Relaxed crystal structures

Sc8InS4 (I4/m), relaxed in r2SCAN:
{"group": "I4/m", "cell": {"a": 12.185, "c": 3.622}, "sites": [["Sc", "8h", 0.0453, 0.3461, 0], ["Sc", "8h", 0.3321, 0.3699, 0], ["In", "2a", 0, 0, 0], ["S", "8h", 0.1561, 0.6876, 0]]}

Sc3AsS3 (Pm-3m), relaxed in r2SCAN:
{"group": "Pm-3m", "cell": {"a": 5.254}, "sites": [["Sc", "3c", 0, 0.5, 0.5], ["As", "1b", 0.5, 0.5, 0.5], ["S", "3d", 0.5, 0, 0]]}

Sc3AsS3 (I4132), relaxed in r2SCAN:
{"group": "I4_132", "cell": {"a": 10.613}, "sites": [["Sc", "24g", 0.125, 0.1314, 0.3814], ["As", "8a", 0.125, 0.125, 0.125], ["S", "24h", 0.125, 0.3682, 0.8818]]}

Sc3SbS3 (I4132), relaxed in r2SCAN:
{"group": "I4_132", "cell": {"a": 10.888}, "sites": [["Sc", "24g", 0.125, 0.1389, 0.3889], ["Sb", "8a", 0.125, 0.125, 0.125], ["S", "24h", 0.125, 0.3661, 0.8839]]}

Sc7As3S6 (P-31m), relaxed in r2SCAN:
{"group": "P-31m", "cell": {"a": 6.534, "c": 9.149}, "sites": [["Sc", "1a", 0, 0, 0], ["Sc", "6k", 0.6655, 0, 0.3206], ["As", "1b", 0, 0, 0.5], ["As", "2d", "1/3", "2/3", 0.5], ["S", "6k", 0.3212, 0, 0.1679]]}

Sc3AsS3 (P41), relaxed in r2SCAN:
{"group": "P4_1", "cell": {"a": 7.449, "c": 10.725}, "sites": [["Sc", "4a", 0.2407, 1.0027, 0], ["Sc", "4a", 0.7555, 0.4994, 1.0008], ["Sc", "4a", 0.2446, 0.4996, -0.0014], ["As", "4a", 0.5057, 0.2444, -0.0026], ["S", "4a", 0.0036, 0.7448, 0.9878], ["S", "4a", 0.0042, 0.2558, 0.0113], ["S", "4a", 0.4929, 0.7438, 0.0024]]}

Sc5AsS6 (P1), relaxed in r2SCAN:
{"group": "P1", "cell": {"a": 6.451, "b": 6.466, "c": 6.438, "alpha": 98.57, "beta": 99.85, "gamma": 100.34}, "sites": [["Sc", "1a", 0.428, 0.717, 0.862], ["Sc", "1a", 0.1281, 0.5697, 0.2823], ["Sc", "1a", 0.8431, 0.417, 0.7132], ["Sc", "1a", 0.5624, 0.2684, 0.1464], ["Sc", "1a", 0.2631, 0.1232, 0.5604], ["As", "1a", 0.4903, 0.4935, 0.4961], ["S", "1a", 0.3396, 0.921, 0.2097], ["S", "1a", 0.0766, 0.7675, 0.6359], ["S", "1a", 0.7713, 0.613, 0.0572], ["S", "1a", 0.2079, 0.3598, 0.9265], ["S", "1a", 0.9195, 0.2233, 0.3666], ["S", "1a", 0.6147, 0.0722, 0.7911]]}

Sc5AsS6 (P1), relaxed in r2SCANh:
{"group": "P1", "cell": {"a": 6.447, "b": 6.464, "c": 6.434, "alpha": 98.55, "beta": 99.85, "gamma": 100.35}, "sites": [["Sc", "1a", 0.428, 0.717, 0.862], ["Sc", "1a", 0.128, 0.57, 0.2829], ["Sc", "1a", 0.8426, 0.4174, 0.7133], ["Sc", "1a", 0.5619, 0.2685, 0.1468], ["Sc", "1a", 0.263, 0.1234, 0.5604], ["As", "1a", 0.4898, 0.4931, 0.4964], ["S", "1a", 0.3391, 0.9211, 0.2098], ["S", "1a", 0.0767, 0.7676, 0.6362], ["S", "1a", 0.771, 0.6125, 0.0573], ["S", "1a", 0.2077, 0.3606, 0.9267], ["S", "1a", 0.9193, 0.224, 0.3671], ["S", "1a", 0.614, 0.0726, 0.7917]]}

Sc5AsS6 (P-1), relaxed in r2SCAN:
{"group": "P-1", "cell": {"a": 6.451, "b": 12.931, "c": 6.438, "alpha": 98.61, "beta": 99.83, "gamma": 100.34}, "sites": [["Sc", "2i", 0.0869, 0.3989, 0.6493], ["Sc", "2i", 0.787, 0.3247, 0.0689], ["Sc", "2i", 0.5006, 0.2476, 0.4993], ["Sc", "2i", 0.2214, 0.1741, 0.9333], ["Sc", "2i", 0.922, 0.102, 0.3479], ["As", "2i", 0.1493, 0.2869, 0.2831], ["S", "1a", 0, 0, 0], ["S", "1c", 0, 0.5, 0], ["S", "2i", 0.7333, 0.422, 0.4221], ["S", "2i", 0.4295, 0.346, 0.8434], ["S", "2i", 0.8667, 0.22, 0.7133], ["S", "2i", 0.5777, 0.1511, 0.1525], ["S", "2i", 0.2711, 0.0743, 0.5769]]}

Sc2TeS2 (Fdd2), relaxed in r2SCAN:
{"group": "Fdd2", "cell": {"a": 23.286, "b": 10.49, "c": 7.887}, "sites": [["Sc", "16b", 0.0807, 0.0089, 0.97], ["Sc", "16b", 0.25, -0.0073, -0.0073], ["Te", "16b", 0.1629, 0.9812, 0.2445], ["S", "16b", 0.1731, -0.0019, 0.7571], ["S", "8a", 0, 0, 0.2011], ["S", "8a", 0, 0, 0.756]]}
